Relaxed point defects in Ga2MoO6 (P42/mnm)

Each is one defect in a periodic cell, named by the atoms that it adds and removes. Nearby atoms may have rearranged, and its site needn't be the most stable one. Unless it was free, the lattice is the bulk crystal's, which may come from another functional.

O in place of one Ga atom (Ga19Mo10O61, charge -1), loosely relaxed in r2SCAN:
90
Lattice="4.58 0 -8.8531 9.1599 4.58 0 4.58 -9.1599 0" pbc="T T T"
O 12.393 3.243 -8.852
O 10.619 -7.766 -8.847
O 10.542 -3.207 -8.839
O 7.844 -1.347 -8.804
O 15.123 1.348 -8.846
Mo 4.652 0.043 -8.703
O 8.237 -8.089 -7.69
O 5.549 -0.932 -7.526
O 12.829 0.932 -7.455
Ga 11.535 -6.805 -7.414
O 10.052 -5.459 -7.428
O 14.668 -5.445 -7.429
O 8.269 -3.69 -7.397
O 12.847 -3.684 -7.448
Ga 6.9 -2.317 -7.39
Ga 11.473 -2.271 -7.403
Ga 16.008 -2.212 -7.421
O 10.113 -0.861 -7.419
O 14.613 -0.864 -7.403
O 8.335 0.909 -7.411
Ga 11.485 2.343 -7.44
O 12.372 -5.97 -5.882
Ga 9.141 -4.583 -5.86
Ga 13.692 -4.625 -5.87
O 15.092 -3.181 -5.869
O 12.352 -1.393 -5.861
Ga 9.179 -0.012 -5.879
Ga 13.632 0.067 -5.92
O 6.054 1.455 -5.881
O 10.626 1.477 -5.867
O 7.767 -6.025 -5.816
O 5.943 -3.21 -5.842
O 10.565 -3.182 -5.842
O 7.798 -1.425 -5.835
O 12.341 3.258 -5.728
O 3.748 0.045 -5.628
Mo 6.82 -2.271 -4.456
Mo 6.754 2.177 -4.455
O 8.058 -8.472 -4.397
Mo 6.674 -6.795 -4.448
O 5.436 -5.468 -4.444
O 10.072 -5.533 -4.43
O 8.233 -3.697 -4.42
O 12.83 -3.645 -4.42
Mo 11.454 -2.319 -4.418
O 10.116 -0.892 -4.434
O 8.233 0.88 -4.433
O 12.76 0.929 -4.423
O 10.078 3.658 -4.39
O 5.61 -1.001 -4.258
Mo 11.317 2.231 -4.287
O 5.96 -7.729 -3.015
O 7.782 -6.054 -3.047
O 12.34 -6.005 -3.044
Ga 9.127 -4.599 -2.996
O 5.994 -3.26 -2.974
O 10.553 -3.177 -3.024
O 7.821 -1.482 -2.961
O 3.201 -1.45 -2.982
O 12.367 -1.363 -3.015
Ga 4.601 -0.077 -2.96
Ga 9.093 -0.082 -2.989
O 5.942 1.367 -2.975
Ga 13.673 -4.624 -2.907
Ga 4.521 -4.491 -2.942
O 10.485 1.365 -2.937
Ga 6.905 -6.88 -1.457
O 12.881 -3.668 -1.472
Ga 6.884 -2.327 -1.466
Ga 11.548 -2.323 -1.458
O 3.7 0.857 -1.458
Ga 6.939 2.369 -1.473
O 10.079 3.716 -1.452
O 5.471 -5.469 -1.407
O 10.075 -5.446 -1.442
O 8.264 -3.716 -1.431
O 3.669 -3.622 -1.393
Ga 2.282 -2.198 -1.367
O 5.515 -0.915 -1.383
O 10.083 -0.909 -1.422
O 8.255 0.884 -1.419
O 3.185 -5.865 -0.02
O 7.84 -5.944 -0.035
Mo 4.608 -4.578 0
Mo 9.202 -4.548 -0.01
O 10.511 -3.164 -0.02
O 7.829 -1.38 -0.009
Mo 4.622 0.039 -0.002
Mo 9.184 -0.013 -0.043
O 5.952 1.41 -0.036

O in place of one Ga atom (Ga19Mo10O61, charge -3), loosely relaxed in r2SCAN:
90
Lattice="4.58 0 -8.8531 9.1599 4.58 0 4.58 -9.1599 0" pbc="T T T"
Mo 9.147 -0.032 -8.852
O 10.568 -7.774 -8.833
O 12.37 3.172 -8.846
Mo 4.606 -0.02 -8.706
O 8.174 -8.177 -7.701
O 5.546 -0.957 -7.526
O 12.835 0.869 -7.456
Ga 11.51 -6.814 -7.413
O 10.051 -5.458 -7.425
O 14.651 -5.476 -7.447
O 8.279 -3.688 -7.416
O 12.857 -3.684 -7.437
Ga 6.89 -2.334 -7.409
Ga 11.472 -2.3 -7.407
Ga 16.006 -2.253 -7.399
O 10.077 -0.917 -7.442
O 14.624 -0.896 -7.405
O 8.281 0.874 -7.448
Ga 11.404 2.211 -7.444
O 7.75 -5.985 -5.857
O 12.387 -5.964 -5.9
Ga 9.155 -4.583 -5.861
Ga 13.717 -4.612 -5.869
O 5.979 -3.196 -5.861
O 10.578 -3.2 -5.86
O 7.8 -1.411 -5.875
O 12.362 -1.397 -5.863
Ga 9.18 0.002 -5.876
Ga 13.692 0.059 -5.911
O 10.515 1.362 -5.906
O 6.07 1.482 -5.872
O 12.25 3.073 -5.867
O 15.128 -3.196 -5.831
O 4.072 0.525 -5.514
Mo 11.487 2.374 -4.465
Mo 6.76 -6.774 -4.419
O 5.468 -5.451 -4.436
O 10.066 -5.528 -4.416
O 8.254 -3.676 -4.426
O 12.826 -3.651 -4.422
Mo 11.468 -2.309 -4.424
Mo 6.854 -2.228 -4.444
O 10.106 -0.945 -4.446
O 8.213 0.867 -4.419
O 12.819 0.936 -4.433
Mo 6.797 2.187 -4.446
O 10.092 3.677 -4.41
O 8.274 -8.14 -4.288
O 5.61 -1 -4.246
O 5.959 -7.753 -3.028
O 7.727 -5.966 -2.969
O 12.35 -5.999 -3.023
Ga 9.143 -4.574 -2.991
Ga 4.537 -4.497 -2.964
O 6.014 -3.256 -2.982
O 10.571 -3.187 -3.01
O 3.212 -1.396 -2.985
O 7.858 -1.444 -2.985
O 12.369 -1.37 -3.018
Ga 9.207 -0.011 -2.996
O 10.542 1.362 -3.005
Ga 13.697 -4.631 -2.922
Ga 4.627 -0.047 -2.932
O 5.983 1.368 -2.937
O 12.869 -3.692 -1.477
Ga 2.218 -2.276 -1.485
Ga 6.888 -2.326 -1.48
Ga 11.541 -2.344 -1.455
Ga 6.919 2.33 -1.474
Ga 6.864 -6.91 -1.444
O 5.453 -5.492 -1.419
O 10.066 -5.455 -1.441
O 8.274 -3.697 -1.433
O 3.679 -3.649 -1.405
O 5.509 -0.936 -1.41
O 10.097 -0.941 -1.417
O 3.677 0.858 -1.435
O 8.278 0.864 -1.422
O 10.057 3.698 -1.448
O 5.932 1.351 -0.058
O 3.195 -5.9 -0.008
O 7.813 -5.946 -0.033
Mo 4.597 -4.592 -0.012
Mo 9.2 -4.576 -0.008
O 5.968 -3.233 -0.003
O 10.504 -3.185 -0.014
O 3.234 -1.398 -0.02
O 7.813 -1.397 -0.015
Mo 9.176 -0.032 -0.045
O 10.54 1.324 -0.01

O in place of one Ga atom (Ga19Mo10O61, charge -2, atomic moments summing to 0.9 μB), loosely relaxed in r2SCAN:
90
Lattice="4.58 0 -8.8531 9.1599 4.58 0 4.58 -9.1599 0" pbc="T T T"
O 10.554 -3.238 -8.852
O 10.574 -7.777 -8.834
Mo 9.141 -0.03 -8.844
O 12.372 3.18 -8.849
Mo 4.608 -0.019 -8.701
O 8.18 -8.167 -7.692
O 14.651 -5.475 -7.453
O 5.544 -0.955 -7.521
O 8.292 0.881 -7.45
O 12.826 0.868 -7.475
Ga 11.399 2.204 -7.451
Ga 11.521 -6.8 -7.423
O 10.051 -5.461 -7.421
O 8.281 -3.689 -7.41
O 12.864 -3.685 -7.441
Ga 6.889 -2.336 -7.409
Ga 11.479 -2.298 -7.406
Ga 16.008 -2.244 -7.403
O 10.081 -0.919 -7.449
O 14.623 -0.887 -7.4
O 12.389 -5.961 -5.886
Ga 9.164 -4.578 -5.858
Ga 13.713 -4.608 -5.868
O 5.976 -3.198 -5.854
O 10.589 -3.201 -5.856
O 7.799 -1.408 -5.869
O 12.359 -1.39 -5.865
Ga 9.19 -0.002 -5.874
Ga 13.664 0.082 -5.928
O 10.511 1.362 -5.895
O 6.101 1.477 -5.889
O 12.247 3.055 -5.882
O 7.755 -5.994 -5.821
O 15.129 -3.183 -5.83
O 4.049 0.511 -5.471
Mo 11.488 2.383 -4.46
Mo 6.698 -6.729 -4.418
O 10.062 -5.546 -4.42
O 5.43 -5.444 -4.44
O 8.26 -3.673 -4.427
O 12.84 -3.64 -4.42
Mo 11.47 -2.307 -4.421
Mo 6.858 -2.235 -4.447
O 10.106 -0.949 -4.443
O 8.208 0.863 -4.424
O 12.818 0.947 -4.432
Mo 6.799 2.177 -4.445
O 10.106 3.693 -4.412
O 8.227 -8.209 -4.261
O 5.608 -1.01 -4.238
O 5.973 -7.745 -3.033
O 7.73 -5.97 -3.006
O 12.352 -6.001 -3.045
Ga 9.149 -4.577 -2.996
O 6.02 -3.267 -2.985
O 10.578 -3.194 -3.022
O 3.202 -1.406 -2.986
O 7.858 -1.445 -2.984
O 12.37 -1.361 -3.018
Ga 9.201 -0.014 -3.002
O 5.978 1.367 -2.956
O 10.536 1.365 -3.023
Ga 13.698 -4.63 -2.921
Ga 4.518 -4.473 -2.949
Ga 4.641 -0.073 -2.908
O 12.877 -3.689 -1.479
Ga 2.205 -2.278 -1.475
Ga 6.892 -2.333 -1.481
Ga 11.554 -2.345 -1.455
Ga 6.925 2.333 -1.475
O 10.055 3.698 -1.451
Ga 6.87 -6.91 -1.442
O 5.453 -5.489 -1.417
O 10.074 -5.458 -1.443
O 8.279 -3.704 -1.435
O 3.674 -3.639 -1.395
O 5.509 -0.949 -1.397
O 10.102 -0.942 -1.418
O 3.682 0.854 -1.44
O 8.277 0.869 -1.419
Mo 9.182 -0.043 -0.056
O 5.931 1.353 -0.069
O 3.194 -5.895 -0.006
O 7.818 -5.943 -0.043
Mo 4.603 -4.588 -0.007
Mo 9.209 -4.571 -0.012
O 10.508 -3.182 -0.018
O 3.228 -1.389 -0.015
O 7.823 -1.405 -0.019
O 10.54 1.321 -0.007

O in place of one Mo atom (Ga20Mo9O61, charge -2, atomic moments summing to 1.7 μB), loosely relaxed in r2SCAN:
90
Lattice="4.58 0 -8.8531 9.1599 4.58 0 4.58 -9.1599 0" pbc="T T T"
O 12.375 -5.93 -8.838
Mo 9.15 -4.565 -8.844
O 10.511 -3.19 -8.848
O 15.072 -3.201 -8.848
O 12.386 -1.352 -8.845
O 8.284 0.902 -7.451
Ga 11.381 -6.938 -7.431
O 10.036 -5.45 -7.426
O 14.632 -5.441 -7.423
O 12.83 -3.68 -7.41
O 8.237 -3.645 -7.431
Ga 11.466 -2.277 -7.402
Ga 16.009 -2.279 -7.407
Ga 6.842 -2.223 -7.408
O 10.101 -0.877 -7.43
O 14.648 -0.895 -7.419
O 12.87 0.916 -7.44
Ga 11.417 2.303 -7.386
O 5.565 -0.927 -7.348
O 8.176 -8.11 -7.216
Ga 4.596 -0.026 -6.071
O 12.354 -5.966 -5.904
Ga 13.748 -4.567 -5.863
Ga 9.141 -4.541 -5.862
Ga 9.235 0.003 -5.874
Ga 13.776 -0.047 -5.866
O 10.572 1.381 -5.89
O 12.345 3.143 -5.904
O 7.751 -5.912 -5.793
O 5.99 -3.205 -5.818
O 10.568 -3.193 -5.841
O 15.062 -3.146 -5.793
O 7.848 -1.395 -5.795
O 12.376 -1.432 -5.827
O 5.975 1.394 -5.828
Mo 11.502 -6.831 -4.495
Mo 6.857 -2.261 -4.456
O 5.524 -0.921 -4.469
O 8.263 0.928 -4.452
O 10.109 3.637 -4.469
O 8.218 -8.24 -4.449
Mo 6.89 -6.894 -4.438
O 5.513 -5.484 -4.391
O 10.104 -5.492 -4.436
O 8.24 -3.654 -4.405
O 12.813 -3.718 -4.357
Mo 11.485 -2.333 -4.394
O 10.134 -0.943 -4.417
O 12.834 0.891 -4.448
Mo 11.5 2.289 -4.415
O 3.281 -1.4 -3.097
O 10.571 1.344 -3.09
O 5.951 -7.72 -2.991
O 7.762 -5.99 -2.96
O 12.332 -6.045 -3.027
Ga 4.599 -4.559 -2.975
Ga 9.121 -4.6 -2.985
O 5.987 -3.151 -2.979
O 10.53 -3.193 -3
O 7.773 -1.377 -2.987
O 12.381 -1.449 -2.953
Ga 4.634 0.03 -3.027
Ga 9.166 -0.028 -2.997
O 5.962 1.387 -3.029
Ga 13.869 -4.679 -2.889
O 10.223 3.623 -1.61
O 12.635 -3.931 -1.453
Ga 2.272 -2.268 -1.46
Ga 6.79 2.251 -1.527
Ga 6.85 -6.912 -1.449
O 10.011 -5.47 -1.441
O 5.472 -5.443 -1.395
O 3.664 -3.653 -1.443
O 8.244 -3.67 -1.407
Ga 6.88 -2.258 -1.449
Ga 11.4 -2.287 -1.419
O 5.505 -0.862 -1.435
O 10.053 -0.892 -1.429
O 3.714 0.892 -1.427
O 8.273 0.905 -1.432
O 13.006 -4.64 -0.255
O 7.698 3.301 -0.127
O 5.91 -7.731 -0.019
O 3.212 -5.932 -0.026
Mo 9.124 -4.587 -0.007
O 3.281 -1.37 -0.003
Mo 4.566 -0.013 -0.008
Mo 9.157 0.056 -0.008
O 10.543 1.345 -0.002
O 5.993 1.412 -0.004

O in place of one Mo atom (Ga20Mo9O61, charge -4), loosely relaxed in r2SCAN:
90
Lattice="4.58 0 -8.8531 9.1599 4.58 0 4.58 -9.1599 0" pbc="T T T"
O 12.404 -5.898 -8.811
Mo 9.156 -4.574 -8.837
O 10.514 -3.187 -8.838
O 15.064 -3.174 -8.842
O 12.396 -1.367 -8.84
Ga 11.267 -7.018 -7.474
O 10.01 -5.424 -7.401
O 14.675 -5.417 -7.435
O 12.84 -3.669 -7.391
O 8.214 -3.623 -7.419
Ga 11.458 -2.268 -7.397
Ga 16.042 -2.335 -7.401
Ga 6.819 -2.227 -7.416
O 10.096 -0.882 -7.425
O 14.681 -0.914 -7.412
O 8.279 0.89 -7.445
O 12.887 0.893 -7.438
Ga 11.449 2.32 -7.44
O 5.565 -0.983 -7.309
O 8.293 -7.961 -7.112
Ga 4.597 -0.028 -6.125
O 12.357 -5.961 -5.935
Ga 13.759 -4.558 -5.867
Ga 9.129 -4.495 -5.852
Ga 13.791 -0.073 -5.862
Ga 9.257 0.007 -5.882
O 10.583 1.4 -5.928
O 12.323 3.165 -5.919
O 6.004 -3.239 -5.781
O 10.568 -3.181 -5.849
O 15.071 -3.145 -5.788
O 7.855 -1.391 -5.77
O 12.376 -1.434 -5.836
O 6.011 1.362 -5.794
O 7.732 -5.849 -5.692
Mo 11.536 -6.798 -4.522
Mo 6.859 -2.254 -4.46
O 5.52 -0.926 -4.473
O 8.29 0.934 -4.462
O 12.834 0.904 -4.473
O 10.094 3.642 -4.467
O 8.205 -8.218 -4.388
Mo 6.895 -6.895 -4.425
O 5.482 -5.489 -4.362
O 10.11 -5.485 -4.437
O 12.803 -3.718 -4.367
O 8.253 -3.639 -4.376
Mo 11.495 -2.336 -4.38
O 10.145 -0.935 -4.427
Mo 11.497 2.301 -4.438
O 3.279 -1.393 -3.121
O 10.578 1.335 -3.121
O 5.926 -7.714 -2.986
Ga 9.11 -4.617 -2.973
Ga 4.583 -4.518 -2.979
O 10.51 -3.191 -3.035
O 5.987 -3.142 -2.968
O 7.772 -1.373 -2.978
O 12.378 -1.44 -2.953
Ga 4.666 0.021 -3.024
Ga 9.172 -0.038 -3.006
O 5.972 1.385 -3.032
O 7.759 3.08 -3.025
O 7.744 -5.983 -2.906
Ga 13.889 -4.685 -2.843
O 10.209 3.563 -1.606
O 12.566 -3.957 -1.55
O 3.648 -3.635 -1.463
Ga 2.271 -2.287 -1.475
Ga 6.781 2.225 -1.526
Ga 6.818 -6.905 -1.438
O 10.035 -5.459 -1.431
O 5.458 -5.372 -1.399
O 8.253 -3.661 -1.415
Ga 6.874 -2.253 -1.446
Ga 11.415 -2.314 -1.418
O 5.503 -0.877 -1.444
O 10.071 -0.914 -1.446
O 3.733 0.887 -1.432
O 8.281 0.857 -1.435
O 12.761 -4.564 -0.241
O 7.795 3.163 -0.177
O 5.946 -7.706 -0.088
O 3.226 -5.925 -0.035
Mo 9.117 -4.586 -0.002
O 3.275 -1.377 -0.014
Mo 4.53 -0.003 -0.012
Mo 9.172 0.035 -0.008
O 10.545 1.311 -0.013
O 5.976 1.379 -0.007

O in place of one Mo atom (Ga20Mo9O61, charge -1, atomic moments summing to 2.5 μB), loosely relaxed in r2SCAN:
90
Lattice="4.58 0 -8.8531 9.1599 4.58 0 4.58 -9.1599 0" pbc="T T T"
O 10.458 -7.729 -8.781
Mo 9.165 -4.583 -8.832
O 10.51 -3.198 -8.848
O 12.384 -1.352 -8.849
Ga 11.43 -6.91 -7.408
O 10.055 -5.443 -7.41
O 14.635 -5.45 -7.438
O 8.228 -3.663 -7.441
O 12.827 -3.684 -7.425
Ga 11.463 -2.281 -7.401
Ga 6.839 -2.229 -7.408
Ga 15.962 -2.246 -7.412
O 5.583 -0.882 -7.376
O 10.101 -0.873 -7.425
O 14.639 -0.855 -7.428
O 8.292 0.896 -7.447
O 12.851 0.928 -7.438
Ga 11.421 2.323 -7.391
O 8.035 -8.248 -7.14
Ga 4.653 -0.061 -6.015
O 12.369 -5.965 -5.896
Ga 13.768 -4.555 -5.882
Ga 9.154 -4.532 -5.864
Ga 9.219 0.001 -5.87
Ga 13.772 -0.017 -5.865
O 10.566 1.397 -5.866
O 12.364 3.13 -5.874
O 7.757 -5.917 -5.811
O 5.978 -3.183 -5.828
O 10.556 -3.171 -5.845
O 15.089 -3.139 -5.828
O 7.842 -1.406 -5.795
O 12.372 -1.407 -5.834
O 5.972 1.4 -5.817
O 8.223 -8.252 -4.459
Mo 11.495 -6.837 -4.486
O 10.109 3.656 -4.456
Mo 6.93 -6.866 -4.425
O 5.52 -5.487 -4.406
O 10.116 -5.481 -4.434
O 8.236 -3.663 -4.406
O 12.806 -3.695 -4.406
Mo 6.872 -2.272 -4.44
Mo 11.484 -2.302 -4.407
O 5.525 -0.927 -4.442
O 10.136 -0.919 -4.416
O 8.256 0.918 -4.449
O 12.824 0.9 -4.422
Mo 11.484 2.287 -4.413
O 5.942 -7.726 -3
O 7.775 -5.995 -2.986
Ga 4.611 -4.583 -2.967
Ga 9.151 -4.578 -2.984
Ga 13.8 -4.623 -2.962
O 5.983 -3.167 -2.98
O 10.537 -3.172 -3.007
O 12.387 -1.453 -2.954
O 3.242 -1.396 -3.04
O 7.781 -1.388 -2.988
Ga 4.61 0.025 -3.012
Ga 9.167 -0.021 -2.992
O 5.95 1.39 -3.035
O 10.561 1.372 -3.044
O 7.783 3.108 -3.032
O 10.295 3.738 -1.63
O 12.629 -3.953 -1.507
Ga 6.872 -2.269 -1.451
Ga 6.774 2.25 -1.534
Ga 6.806 -6.975 -1.421
O 5.483 -5.472 -1.389
O 10.016 -5.466 -1.446
O 3.672 -3.697 -1.43
O 8.242 -3.677 -1.421
Ga 2.304 -2.313 -1.445
Ga 11.4 -2.284 -1.418
O 5.508 -0.859 -1.434
O 10.062 -0.877 -1.418
O 3.699 0.891 -1.418
O 8.251 0.893 -1.441
O 13.069 -4.698 -0.362
O 7.731 3.274 -0.163
O 3.237 -5.987 0
O 7.791 -5.944 -0.006
Mo 9.119 -4.589 -0.014
O 10.487 -3.2 -0.001
O 3.287 -1.382 -0.007
Mo 4.576 -0.015 -0.005
Mo 9.127 0.062 -0.017
O 5.987 1.412 -0.001
O 10.512 1.392 -0.017

O in place of one Mo atom (Ga20Mo9O61, charge -3, atomic moments summing to 0.9 μB), loosely relaxed in r2SCAN:
90
Lattice="4.58 0 -8.8531 9.1599 4.58 0 4.58 -9.1599 0" pbc="T T T"
O 12.397 -5.901 -8.818
Mo 9.161 -4.562 -8.839
O 10.516 -3.184 -8.839
O 15.087 -3.193 -8.84
O 12.389 -1.348 -8.841
Ga 11.29 -7.008 -7.478
O 10.018 -5.425 -7.416
O 14.644 -5.429 -7.419
O 12.837 -3.66 -7.4
O 8.222 -3.618 -7.422
Ga 11.459 -2.261 -7.398
Ga 16.005 -2.277 -7.407
Ga 6.828 -2.218 -7.411
O 10.101 -0.876 -7.43
O 14.652 -0.894 -7.411
O 8.293 0.9 -7.442
O 12.88 0.912 -7.434
Ga 11.419 2.308 -7.397
O 5.547 -0.991 -7.316
O 8.197 -8.091 -7.199
Ga 4.61 -0.067 -6.09
O 12.344 -5.966 -5.923
Ga 13.753 -4.567 -5.869
Ga 9.126 -4.515 -5.86
Ga 13.786 -0.06 -5.862
Ga 9.249 -0.002 -5.879
O 10.579 1.379 -5.901
O 12.32 3.148 -5.904
O 7.745 -5.903 -5.78
O 6.007 -3.236 -5.778
O 10.571 -3.188 -5.839
O 15.068 -3.146 -5.794
O 7.854 -1.393 -5.775
O 12.377 -1.43 -5.819
O 5.963 1.381 -5.823
Mo 11.513 -6.821 -4.523
Mo 6.862 -2.267 -4.456
O 5.525 -0.934 -4.461
O 8.268 0.931 -4.461
O 12.841 0.9 -4.459
O 10.095 3.629 -4.476
O 8.22 -8.238 -4.443
Mo 6.896 -6.905 -4.431
O 5.508 -5.49 -4.376
O 10.099 -5.492 -4.446
O 8.254 -3.654 -4.382
O 12.814 -3.722 -4.361
Mo 11.492 -2.335 -4.385
O 10.136 -0.95 -4.416
Mo 11.497 2.29 -4.417
O 3.274 -1.392 -3.104
O 10.572 1.324 -3.118
O 5.942 -7.737 -3.009
O 12.315 -6.043 -3.036
Ga 9.131 -4.613 -2.978
Ga 4.593 -4.53 -2.976
O 10.542 -3.198 -2.994
O 5.994 -3.148 -2.964
O 7.775 -1.375 -2.976
O 12.383 -1.446 -2.951
Ga 4.658 0.024 -3.027
Ga 9.161 -0.037 -3
O 5.97 1.388 -3.036
O 7.75 -5.994 -2.936
Ga 13.869 -4.698 -2.888
O 10.18 3.547 -1.633
O 12.642 -3.936 -1.451
O 3.651 -3.636 -1.455
Ga 2.277 -2.276 -1.462
Ga 6.785 2.262 -1.533
Ga 6.813 -6.91 -1.439
O 10.018 -5.461 -1.441
O 5.46 -5.386 -1.402
O 8.253 -3.659 -1.404
Ga 11.403 -2.288 -1.408
Ga 6.877 -2.246 -1.445
O 5.507 -0.865 -1.436
O 10.055 -0.897 -1.433
O 3.741 0.9 -1.44
O 8.276 0.905 -1.434
O 13.021 -4.625 -0.251
O 5.953 -7.72 -0.08
O 7.713 3.289 -0.125
O 3.219 -5.922 -0.023
Mo 9.109 -4.585 0
O 3.272 -1.354 -0.013
Mo 4.539 0.009 -0.015
Mo 9.156 0.064 -0.012
O 10.545 1.327 -0.008
O 5.995 1.418 -0.008

Ga in place of one O atom (Ga21Mo10O59, charge +3), loosely relaxed in r2SCAN:
90
Lattice="4.58 0 -8.8531 9.1599 4.58 0 4.58 -9.1599 0" pbc="T T T"
O 15.09 -3.177 -8.846
O 12.398 -1.38 -8.824
Mo 13.723 0.009 -8.841
O 10.458 1.391 -8.814
O 15.064 1.415 -8.829
O 12.424 3.223 -8.783
Ga 11.458 -6.754 -7.504
O 8.26 -3.664 -7.452
O 10.084 -0.93 -7.487
O 8.254 -8.202 -7.431
O 10.029 -5.469 -7.445
O 14.612 -5.456 -7.428
O 12.834 -3.699 -7.399
Ga 6.865 -2.303 -7.406
Ga 11.442 -2.317 -7.413
Ga 16.027 -2.224 -7.423
O 14.644 -0.859 -7.401
O 8.224 0.827 -7.36
O 12.817 0.884 -7.425
Ga 11.381 2.255 -7.377
O 5.549 -0.747 -7.295
O 12.289 -6.02 -5.915
O 7.775 -5.91 -5.853
Ga 9.17 -4.56 -5.938
Ga 13.808 -4.547 -5.894
O 7.767 -1.327 -5.883
Ga 4.179 -0.067 -5.902
Ga 9.406 -0.117 -5.9
Ga 13.689 0.005 -5.886
Ga 6.711 0.277 -5.863
O 12.228 3.104 -5.874
O 5.969 -3.151 -5.836
O 10.53 -3.192 -5.846
O 15.169 -3.157 -5.832
O 12.334 -1.419 -5.815
O 10.563 1.365 -5.833
Mo 6.872 -6.778 -4.45
O 10.125 -5.503 -4.471
O 5.559 -0.811 -4.55
O 8.208 0.921 -4.511
O 8.274 -8.171 -4.443
O 5.501 -5.461 -4.431
O 8.233 -3.65 -4.434
O 12.799 -3.728 -4.429
Mo 11.458 -2.336 -4.428
O 10.083 -0.96 -4.359
O 12.782 0.897 -4.407
O 10.038 3.632 -4.43
Mo 11.605 -6.613 -4.324
Mo 6.837 -2.453 -4.347
Mo 11.413 2.243 -4.338
O 3.219 -1.364 -3.087
O 5.999 -7.714 -3.014
O 7.798 -5.929 -3.021
Ga 4.495 -4.635 -2.969
Ga 13.843 -4.513 -2.98
O 5.893 -3.174 -3.004
O 10.551 -3.228 -2.991
O 12.344 -1.454 -3
O 7.711 -1.395 -3.025
Ga 9.086 -0.024 -2.975
Ga 4.681 0.086 -3.031
O 10.476 1.39 -2.982
O 6.039 1.475 -3.01
Ga 9.191 -4.59 -2.936
O 12.41 -5.965 -2.848
Ga 6.867 -6.837 -1.48
O 5.456 -5.457 -1.451
Ga 11.404 -2.259 -1.453
O 3.697 0.901 -1.466
O 10.096 -5.454 -1.385
O 3.641 -3.655 -1.443
O 8.247 -3.661 -1.424
O 12.841 -3.662 -1.406
Ga 2.254 -2.288 -1.424
Ga 6.878 -2.23 -1.402
O 5.478 -0.879 -1.441
O 10.033 -0.873 -1.422
O 8.228 0.884 -1.404
Ga 6.831 2.244 -1.378
O 10.088 3.719 -1.431
O 7.807 -5.933 -0.061
O 5.956 -7.778 -0.01
O 3.201 -5.917 -0.029
Mo 4.561 -4.555 -0.036
Mo 9.169 -4.531 -0.009
Mo 13.708 -4.546 -0.043
O 5.943 -3.224 -0.027
O 3.182 -1.34 -0.007
Mo 4.514 0.009 -0.044

Ga in place of one O atom (Ga21Mo10O59, charge +5), loosely relaxed in r2SCAN:
90
Lattice="4.58 0 -8.8531 9.1599 4.58 0 4.58 -9.1599 0" pbc="T T T"
O 15.105 -3.158 -8.841
O 7.79 -1.366 -8.843
O 12.376 -1.387 -8.828
Mo 13.699 -0.007 -8.814
O 10.411 1.373 -8.776
O 15.042 1.416 -8.828
O 12.451 3.255 -8.754
Ga 11.592 -6.688 -7.568
O 10.075 -5.5 -7.463
O 8.275 -3.713 -7.455
O 10.059 -0.89 -7.513
O 8.282 -8.196 -7.421
O 14.596 -5.455 -7.41
O 12.831 -3.724 -7.399
Ga 6.864 -2.383 -7.412
Ga 11.447 -2.342 -7.407
Ga 16.057 -2.214 -7.422
O 14.631 -0.858 -7.411
O 12.782 0.883 -7.433
Ga 11.363 2.267 -7.357
O 5.59 -0.693 -7.222
O 8.043 0.835 -7.228
Ga 9.24 -4.597 -5.954
Ga 6.85 0.005 -5.954
O 7.786 -5.886 -5.874
Ga 13.788 -4.534 -5.882
O 7.889 -1.51 -5.879
Ga 4.16 -0.116 -5.927
Ga 9.446 -0.095 -5.924
Ga 13.64 0.01 -5.88
O 12.212 3.075 -5.859
O 12.169 -6.076 -5.842
O 5.943 -3.156 -5.827
O 10.523 -3.181 -5.847
O 15.166 -3.142 -5.831
O 12.298 -1.41 -5.837
O 10.524 1.398 -5.818
O 5.617 -0.698 -4.61
O 8.311 -8.132 -4.51
Mo 6.871 -6.738 -4.489
O 7.968 0.889 -4.547
O 10.121 -5.515 -4.427
O 5.495 -5.448 -4.44
O 8.232 -3.712 -4.421
O 12.789 -3.702 -4.424
Mo 6.877 -2.526 -4.352
Mo 11.439 -2.32 -4.414
O 10.062 -0.915 -4.359
O 12.747 0.892 -4.395
O 10.027 3.645 -4.44
Mo 11.396 2.245 -4.31
Mo 11.616 -6.588 -4.157
O 3.223 -1.347 -3.099
Ga 4.625 0.119 -3.099
O 6.038 -7.695 -3.025
O 7.805 -5.936 -3.037
Ga 4.488 -4.623 -2.963
Ga 13.914 -4.456 -3.009
O 5.884 -3.174 -3.003
O 10.525 -3.204 -3
O 7.704 -1.432 -3.031
O 12.333 -1.436 -3.004
Ga 9.04 -0.042 -2.961
O 10.413 1.406 -2.985
O 6.011 1.529 -2.992
Ga 9.207 -4.621 -2.908
O 12.491 -5.862 -2.823
Ga 6.891 -6.831 -1.506
O 5.464 -5.456 -1.456
Ga 11.374 -2.207 -1.459
O 5.489 -0.887 -1.495
O 3.683 0.886 -1.452
O 10.161 -5.444 -1.371
O 3.631 -3.653 -1.436
O 8.283 -3.672 -1.425
O 12.835 -3.617 -1.411
Ga 2.222 -2.305 -1.415
Ga 6.919 -2.295 -1.413
O 9.997 -0.857 -1.424
O 8.189 0.887 -1.414
O 10.11 3.746 -1.397
Ga 6.862 2.263 -1.276
O 7.866 -5.923 -0.133
Mo 13.715 -4.46 -0.086
Mo 4.579 -0.093 -0.14
O 5.95 -7.745 -0.005
O 3.2 -5.913 -0.038
Mo 4.568 -4.564 -0.049
Mo 9.219 -4.513 -0.003
O 5.939 -3.208 -0.029
